Relaxed structures: NiPtBi2

In NiPtBi2, every Bi atom was replaced by As, Sn, Sb or Pb. Each began in the structure of NiPtBi2, and the atoms and the lattice relaxed within its symmetry.

NiPtBi2 (P-3m1), relaxed in LDA (VASP):
{"group": "P-3m1", "cell": {"a": 4.237, "c": 5.247}, "sites": [["Bi", "2d", "1/3", "2/3", 0.2349], ["Ni", "1a", 0, 0, 0], ["Pt", "1b", 0, 0, 0.5]]}

NiPtBi2 (P-3m1), relaxed in r2SCAN-L (VASP):
{"group": "P-3m1", "cell": {"a": 4.314, "c": 5.365}, "sites": [["Bi", "2d", "1/3", "2/3", 0.2351], ["Ni", "1a", 0, 0, 0], ["Pt", "1b", 0, 0, 0.5]]}

NiPtBi2 (P-3m1), relaxed in HSE06 (our DFT code):
{"group": "P-3m1", "cell": {"a": 4.243, "c": 5.352}, "sites": [["Bi", "2d", "1/3", "2/3", 0.2374], ["Ni", "1a", 0, 0, 0], ["Pt", "1b", 0, 0, 0.5]]}

NiPtBi2 (P-3m1), relaxed in HSEsol (our DFT code):
{"group": "P-3m1", "cell": {"a": 4.201, "c": 5.299}, "sites": [["Bi", "2d", "1/3", "2/3", 0.2364], ["Ni", "1a", 0, 0, 0], ["Pt", "1b", 0, 0, 0.5]]}

NiPtAs2 (P-3m1), relaxed in PBEsol (our DFT code):
{"group": "P-3m1", "cell": {"a": 3.744, "c": 5.155}, "sites": [["As", "2d", "1/3", "2/3", 0.2254], ["Ni", "1a", 0, 0, 0], ["Pt", "1b", 0, 0, 0.5]]}

NiPtAs2 (P-3m1), relaxed in LDA (VASP):
{"group": "P-3m1", "cell": {"a": 3.724, "c": 5.126}, "sites": [["As", "2d", "1/3", "2/3", 0.2245], ["Ni", "1a", 0, 0, 0], ["Pt", "1b", 0, 0, 0.5]]}

NiPtAs2 (P-3m1), relaxed in r2SCAN-L (VASP):
{"group": "P-3m1", "cell": {"a": 3.767, "c": 5.279}, "sites": [["As", "2d", "1/3", "2/3", 0.2262], ["Ni", "1a", 0, 0, 0], ["Pt", "1b", 0, 0, 0.5]]}

NiPtAs2 (P-3m1), relaxed in HSE06 (our DFT code):
{"group": "P-3m1", "cell": {"a": 3.693, "c": 5.291}, "sites": [["As", "2d", "1/3", "2/3", 0.2267], ["Ni", "1a", 0, 0, 0], ["Pt", "1b", 0, 0, 0.5]]}

NiPtAs2 (P-3m1), relaxed in HSEsol (our DFT code):
{"group": "P-3m1", "cell": {"a": 3.663, "c": 5.236}, "sites": [["As", "2d", "1/3", "2/3", 0.2248], ["Ni", "1a", 0, 0, 0], ["Pt", "1b", 0, 0, 0.5]]}

NiPtSn2 (P-3m1), relaxed in r2SCAN (our DFT code):
{"group": "P-3m1", "cell": {"a": 4.048, "c": 5.247}, "sites": [["Ni", "1a", 0, 0, 0], ["Pt", "1b", 0, 0, 0.5], ["Sn", "2d", "1/3", "2/3", 0.2313]]}

NiPtSn2 (P-3m1), relaxed in PBEsol (our DFT code):
{"group": "P-3m1", "cell": {"a": 4.033, "c": 5.215}, "sites": [["Ni", "1a", 0, 0, 0], ["Pt", "1b", 0, 0, 0.5], ["Sn", "2d", "1/3", "2/3", 0.2311]]}

NiPtSn2 (P-3m1), relaxed in LDA (VASP):
{"group": "P-3m1", "cell": {"a": 4.002, "c": 5.188}, "sites": [["Ni", "1a", 0, 0, 0], ["Pt", "1b", 0, 0, 0.5], ["Sn", "2d", "1/3", "2/3", 0.2303]]}

NiPtSn2 (P-3m1), relaxed in r2SCAN-L (VASP):
{"group": "P-3m1", "cell": {"a": 4.071, "c": 5.287}, "sites": [["Ni", "1a", 0, 0, 0], ["Pt", "1b", 0, 0, 0.5], ["Sn", "2d", "1/3", "2/3", 0.2304]]}

NiPtSn2 (P-3m1), relaxed in HSE06 (our DFT code):
{"group": "P-3m1", "cell": {"a": 4.035, "c": 5.248}, "sites": [["Ni", "1a", 0, 0, 0], ["Pt", "1b", 0, 0, 0.5], ["Sn", "2d", "1/3", "2/3", 0.2324]]}

NiPtSn2 (P-3m1), relaxed in HSEsol (our DFT code):
{"group": "P-3m1", "cell": {"a": 3.997, "c": 5.204}, "sites": [["Ni", "1a", 0, 0, 0], ["Pt", "1b", 0, 0, 0.5], ["Sn", "2d", "1/3", "2/3", 0.2314]]}

NiPtSb2 (P-3m1), relaxed in PBEsol (our DFT code):
{"group": "P-3m1", "cell": {"a": 4.052, "c": 5.255}, "sites": [["Ni", "1a", 0, 0, 0], ["Pt", "1b", 0, 0, 0.5], ["Sb", "2d", "1/3", "2/3", 0.2312]]}

NiPtSb2 (P-3m1), relaxed in LDA (VASP):
{"group": "P-3m1", "cell": {"a": 4.026, "c": 5.229}, "sites": [["Ni", "1a", 0, 0, 0], ["Pt", "1b", 0, 0, 0.5], ["Sb", "2d", "1/3", "2/3", 0.2303]]}

NiPtSb2 (P-3m1), relaxed in r2SCAN-L (VASP):
{"group": "P-3m1", "cell": {"a": 4.075, "c": 5.365}, "sites": [["Ni", "1a", 0, 0, 0], ["Pt", "1b", 0, 0, 0.5], ["Sb", "2d", "1/3", "2/3", 0.2301]]}

NiPtSb2 (P-3m1), relaxed in HSE06 (our DFT code):
{"group": "P-3m1", "cell": {"a": 4.017, "c": 5.349}, "sites": [["Ni", "1a", 0, 0, 0], ["Pt", "1b", 0, 0, 0.5], ["Sb", "2d", "1/3", "2/3", 0.2321]]}

NiPtSb2 (P-3m1), relaxed in HSEsol (our DFT code):
{"group": "P-3m1", "cell": {"a": 3.984, "c": 5.295}, "sites": [["Ni", "1a", 0, 0, 0], ["Pt", "1b", 0, 0, 0.5], ["Sb", "2d", "1/3", "2/3", 0.2308]]}

NiPtPb2 (P-3m1), relaxed in PBEsol (our DFT code):
{"group": "P-3m1", "cell": {"a": 4.205, "c": 5.247}, "sites": [["Ni", "1a", 0, 0, 0], ["Pb", "2d", "1/3", "2/3", 0.2333], ["Pt", "1b", 0, 0, 0.5]]}

NiPtPb2 (P-3m1), relaxed in LDA (VASP):
{"group": "P-3m1", "cell": {"a": 4.165, "c": 5.218}, "sites": [["Ni", "1a", 0, 0, 0], ["Pb", "2d", "1/3", "2/3", 0.2323], ["Pt", "1b", 0, 0, 0.5]]}

NiPtPb2 (P-3m1), relaxed in r2SCAN-L (VASP):
{"group": "P-3m1", "cell": {"a": 4.271, "c": 5.324}, "sites": [["Ni", "1a", 0, 0, 0], ["Pb", "2d", "1/3", "2/3", 0.2331], ["Pt", "1b", 0, 0, 0.5]]}

NiPtPb2 (P-3m1), relaxed in HSE06 (our DFT code):
{"group": "P-3m1", "cell": {"a": 4.197, "c": 5.306}, "sites": [["Ni", "1a", 0, 0, 0], ["Pb", "2d", "1/3", "2/3", 0.2345], ["Pt", "1b", 0, 0, 0.5]]}

NiPtPb2 (P-3m1), relaxed in HSEsol (our DFT code):
{"group": "P-3m1", "cell": {"a": 4.149, "c": 5.257}, "sites": [["Ni", "1a", 0, 0, 0], ["Pb", "2d", "1/3", "2/3", 0.2334], ["Pt", "1b", 0, 0, 0.5]]}

NiPtSn2 (P-3m1), held on the lattice of NiPtBi2, relaxed in r2SCAN (our DFT code):
{"group": "P-3m1", "cell": {"a": 4.282, "c": 5.327}, "sites": [["Ni", "1a", 0, 0, 0], ["Pt", "1b", 0, 0, 0.5], ["Sn", "2d", "1/3", "2/3", 0.2402]]}

NiPtSn2 (P-3m1), held on the lattice of NiPtBi2, relaxed in PBEsol (our DFT code):
{"group": "P-3m1", "cell": {"a": 4.263, "c": 5.275}, "sites": [["Ni", "1a", 0, 0, 0], ["Pt", "1b", 0, 0, 0.5], ["Sn", "2d", "1/3", "2/3", 0.2392]]}

NiPtSn2 (P-3m1), held on the lattice of NiPtBi2, relaxed in LDA (VASP):
{"group": "P-3m1", "cell": {"a": 4.237, "c": 5.247}, "sites": [["Ni", "1a", 0, 0, 0], ["Pt", "1b", 0, 0, 0.5], ["Sn", "2d", "1/3", "2/3", 0.2387]]}

NiPtSn2 (P-3m1), held on the lattice of NiPtBi2, relaxed in r2SCAN-L (VASP):
{"group": "P-3m1", "cell": {"a": 4.314, "c": 5.365}, "sites": [["Ni", "1a", 0, 0, 0], ["Pt", "1b", 0, 0, 0.5], ["Sn", "2d", "1/3", "2/3", 0.2388]]}

NiPtSn2 (P-3m1), held on the lattice of NiPtBi2, relaxed in HSE06 (our DFT code):
{"group": "P-3m1", "cell": {"a": 4.243, "c": 5.351}, "sites": [["Ni", "1a", 0, 0, 0], ["Pt", "1b", 0, 0, 0.5], ["Sn", "2d", "1/3", "2/3", 0.2404]]}

NiPtSn2 (P-3m1), held on the lattice of NiPtBi2, relaxed in HSEsol (our DFT code):
{"group": "P-3m1", "cell": {"a": 4.2, "c": 5.3}, "sites": [["Ni", "1a", 0, 0, 0], ["Pt", "1b", 0, 0, 0.5], ["Sn", "2d", "1/3", "2/3", 0.239]]}
